Relaxed structures from a DFT study of As on Ga's site next to C on As's site in GaAs (F-43m)

They can include metastable forms, forms that only their symmetry keeps from distorting, and reference structures, such as a clean host or a free molecule. Many lattices were held, and may come from another functional. Learned potentials proposed many of the starting structures, and made any amorphous part.

A supercell with the defect (32 As, 1 C and 31 Ga atoms, charge -1), relaxed in r2SCAN:
64
Lattice="0 0 -11.3358 11.3362 0 0 0 -11.3362 0" pbc="T T T"
Ga 8.566 -8.566 -11.3
As 1.409 -4.161 -10.007
As 4.161 -1.408 -10.007
As 7.069 -9.933 -9.919
As 1.438 -9.821 -9.929
As 4.25 -7.056 -9.918
As 9.933 -7.069 -9.919
As 7.057 -4.249 -9.918
As 9.821 -1.439 -9.93
Ga 2.825 -11.291 -8.535
Ga 0.017 -8.465 -8.485
Ga 5.66 -8.491 -8.506
Ga 8.493 -5.658 -8.505
Ga 2.807 -5.608 -8.549
Ga 5.609 -2.806 -8.549
Ga 11.293 -2.823 -8.535
Ga 8.468 -0.016 -8.485
As 4.273 -9.934 -7.076
As 9.918 -9.917 -7.101
As 7.096 -7.095 -7.082
As 1.432 -7.046 -7.065
As 9.935 -4.272 -7.075
As 4.238 -4.237 -7.101
As 1.401 -1.399 -7.125
As 7.047 -1.431 -7.067
Ga 11.329 -11.329 -5.674
Ga 2.847 -8.524 -5.66
Ga 8.513 -8.512 -5.652
Ga 5.666 -5.667 -5.686
Ga 2.819 -2.818 -5.691
Ga 8.523 -2.846 -5.659
Ga 0.02 -5.656 -5.613
Ga 5.658 -0.02 -5.613
As 4.27 -7.099 -4.251
As 7.097 -4.269 -4.252
As 1.45 -9.984 -4.224
As 7.117 -9.943 -4.215
As 9.942 -7.115 -4.216
As 1.42 -4.194 -4.224
As 9.984 -1.451 -4.225
As 4.194 -1.418 -4.224
Ga 2.847 -5.652 -2.864
Ga 5.651 -2.846 -2.864
Ga 0.047 -8.553 -2.817
Ga 5.656 -8.542 -2.821
Ga 8.54 -5.655 -2.821
Ga 8.555 -0.048 -2.817
Ga 0.236 -2.645 -2.692
Ga 2.644 -0.235 -2.691
C 1.452 -1.453 -1.572
As 10.051 -10.051 -1.357
As 4.174 -9.979 -1.444
As 1.431 -7.068 -1.429
As 7.12 -7.121 -1.405
As 4.217 -4.217 -1.428
As 9.979 -4.174 -1.445
As 7.068 -1.431 -1.429
Ga 2.634 -2.634 -0.28
As 0.379 -0.379 -0.194
Ga 5.64 -11.33 -0.021
Ga 2.862 -8.473 -0.006
Ga 5.661 -5.661 -0.002
Ga 11.33 -5.639 -0.02
Ga 8.473 -2.863 -0.007

A supercell with the defect (32 As, 1 C and 31 Ga atoms, charge -1), relaxed in HSE06:
64
Lattice="0 0 -11.3358 11.3362 0 0 0 -11.3362 0" pbc="T T T"
Ga 8.57 -8.569 -11.299
As 1.41 -4.16 -10.008
As 4.16 -1.41 -10.008
As 7.069 -9.932 -9.919
As 1.437 -9.822 -9.937
As 4.252 -7.056 -9.917
As 9.933 -7.068 -9.919
As 7.056 -4.251 -9.917
As 9.822 -1.437 -9.938
Ga 2.823 -11.292 -8.54
Ga 0.018 -8.467 -8.487
Ga 5.662 -8.493 -8.504
Ga 8.494 -5.661 -8.503
Ga 2.806 -5.61 -8.549
Ga 5.61 -2.806 -8.549
Ga 11.293 -2.822 -8.54
Ga 8.468 -0.018 -8.488
As 4.271 -9.934 -7.078
As 9.918 -9.918 -7.103
As 7.095 -7.095 -7.081
As 1.431 -7.047 -7.065
As 9.935 -4.27 -7.077
As 4.238 -4.238 -7.101
As 1.4 -1.4 -7.127
As 7.047 -1.43 -7.066
Ga 11.33 -11.33 -5.673
Ga 2.846 -8.524 -5.659
Ga 8.513 -8.513 -5.654
Ga 5.667 -5.666 -5.683
Ga 2.82 -2.819 -5.691
Ga 8.524 -2.845 -5.66
Ga 0.018 -5.656 -5.614
Ga 5.656 -0.017 -5.614
As 4.27 -7.098 -4.251
As 7.099 -4.269 -4.251
As 1.451 -9.984 -4.224
As 7.119 -9.943 -4.215
As 9.943 -7.118 -4.216
As 1.418 -4.193 -4.223
As 9.984 -1.451 -4.224
As 4.193 -1.416 -4.223
Ga 2.846 -5.651 -2.864
Ga 5.652 -2.845 -2.865
Ga 0.049 -8.556 -2.815
Ga 5.657 -8.543 -2.82
Ga 8.543 -5.657 -2.821
Ga 8.557 -0.048 -2.815
Ga 0.237 -2.639 -2.687
Ga 2.639 -0.236 -2.686
C 1.448 -1.448 -1.567
As 10.06 -10.059 -1.35
As 4.173 -9.978 -1.446
As 1.431 -7.067 -1.428
As 7.122 -7.122 -1.404
As 4.215 -4.214 -1.427
As 9.978 -4.173 -1.446
As 7.067 -1.431 -1.429
Ga 2.63 -2.63 -0.283
As 0.377 -0.376 -0.189
Ga 5.639 -11.33 -0.02
Ga 2.866 -8.47 -0.006
Ga 5.662 -5.662 -0.003
Ga 11.331 -5.638 -0.02
Ga 8.471 -2.865 -0.007

A supercell with the defect (32 As, 1 C and 31 Ga atoms, charge -1), relaxed in PBEsol:
64
Lattice="0 0 -11.3358 11.3362 0 0 0 -11.3362 0" pbc="T T T"
Ga 8.566 -8.565 -11.298
As 1.411 -4.159 -10.012
As 4.159 -1.411 -10.012
As 7.067 -9.932 -9.92
As 1.431 -9.826 -9.944
As 4.246 -7.057 -9.918
As 9.933 -7.066 -9.919
As 7.058 -4.246 -9.918
As 9.826 -1.43 -9.945
Ga 2.825 -11.296 -8.539
Ga 0.013 -8.468 -8.485
Ga 5.659 -8.493 -8.505
Ga 8.493 -5.657 -8.504
Ga 2.805 -5.608 -8.549
Ga 5.609 -2.805 -8.549
Ga 11.295 -2.824 -8.54
Ga 8.469 -0.012 -8.485
As 4.273 -9.939 -7.077
As 9.919 -9.919 -7.099
As 7.096 -7.096 -7.083
As 1.431 -7.049 -7.069
As 9.939 -4.272 -7.077
As 4.237 -4.237 -7.102
As 1.4 -1.4 -7.127
As 7.049 -1.431 -7.069
Ga 11.332 -11.332 -5.669
Ga 2.848 -8.527 -5.661
Ga 8.512 -8.511 -5.653
Ga 5.666 -5.666 -5.686
Ga 2.819 -2.819 -5.69
Ga 8.527 -2.847 -5.661
Ga 0.024 -5.66 -5.609
Ga 5.66 -0.023 -5.609
As 4.268 -7.098 -4.253
As 7.098 -4.268 -4.253
As 1.457 -9.989 -4.221
As 7.12 -9.943 -4.215
As 9.943 -7.119 -4.215
As 1.415 -4.186 -4.221
As 9.989 -1.457 -4.22
As 4.186 -1.414 -4.221
Ga 2.846 -5.648 -2.868
Ga 5.649 -2.845 -2.868
Ga 0.051 -8.558 -2.815
Ga 5.656 -8.542 -2.824
Ga 8.542 -5.655 -2.824
Ga 8.56 -0.05 -2.814
Ga 0.242 -2.636 -2.676
Ga 2.637 -0.241 -2.676
C 1.448 -1.448 -1.559
As 9.982 -4.172 -1.45
As 4.172 -9.982 -1.45
As 1.43 -7.065 -1.432
As 7.121 -7.121 -1.407
As 4.216 -4.216 -1.427
As 7.065 -1.43 -1.432
As 10.055 -10.053 -1.347
Ga 2.63 -2.629 -0.286
As 0.372 -0.371 -0.163
Ga 5.639 -11.33 -0.021
Ga 2.866 -8.471 -0.015
Ga 5.665 -5.664 0
Ga 11.33 -5.638 -0.021
Ga 8.472 -2.865 -0.015

A supercell with the defect (32 As, 1 C and 31 Ga atoms, charge -1), relaxed in RPBE:
64
Lattice="0 0 -11.3358 11.3362 0 0 0 -11.3362 0" pbc="T T T"
Ga 8.574 -8.573 -11.298
As 1.414 -4.155 -10.012
As 4.155 -1.413 -10.013
As 7.063 -9.931 -9.921
As 1.419 -9.822 -9.946
As 4.245 -7.056 -9.917
As 9.931 -7.062 -9.92
As 7.057 -4.243 -9.917
As 9.823 -1.419 -9.947
Ga 2.801 -5.605 -8.551
Ga 5.605 -2.8 -8.551
Ga 2.819 -11.289 -8.544
Ga 0.011 -8.46 -8.481
Ga 5.656 -8.491 -8.504
Ga 8.491 -5.655 -8.504
Ga 11.29 -2.819 -8.544
Ga 8.462 -0.01 -8.482
As 4.274 -9.941 -7.078
As 9.917 -9.917 -7.1
As 7.096 -7.096 -7.083
As 1.434 -7.046 -7.065
As 9.941 -4.273 -7.077
As 4.238 -4.237 -7.103
As 1.397 -1.396 -7.13
As 7.046 -1.432 -7.067
Ga 11.329 -11.329 -5.67
Ga 2.848 -8.526 -5.663
Ga 8.512 -8.511 -5.652
Ga 5.666 -5.666 -5.688
Ga 2.816 -2.816 -5.696
Ga 8.526 -2.847 -5.663
Ga 0.021 -5.661 -5.605
Ga 5.663 -0.02 -5.605
As 4.272 -7.1 -4.253
As 7.1 -4.272 -4.254
As 1.458 -9.988 -4.222
As 7.125 -9.943 -4.21
As 9.944 -7.123 -4.21
As 1.415 -4.187 -4.223
As 9.988 -1.459 -4.222
As 4.187 -1.413 -4.224
Ga 2.848 -5.649 -2.871
Ga 5.649 -2.847 -2.872
Ga 0.049 -8.564 -2.808
Ga 5.659 -8.542 -2.82
Ga 8.542 -5.658 -2.82
Ga 8.566 -0.049 -2.808
Ga 0.239 -2.639 -2.682
Ga 2.639 -0.239 -2.682
C 1.451 -1.451 -1.563
As 4.17 -9.981 -1.454
As 9.981 -4.17 -1.454
As 1.429 -7.062 -1.433
As 7.127 -7.127 -1.402
As 4.221 -4.22 -1.425
As 7.063 -1.429 -1.434
As 10.071 -10.07 -1.329
Ga 2.635 -2.635 -0.29
As 0.384 -0.383 -0.154
Ga 5.635 -11.33 -0.022
Ga 2.864 -8.471 -0.015
Ga 5.669 -5.667 -0.002
Ga 11.33 -5.635 -0.021
Ga 8.471 -2.863 -0.016
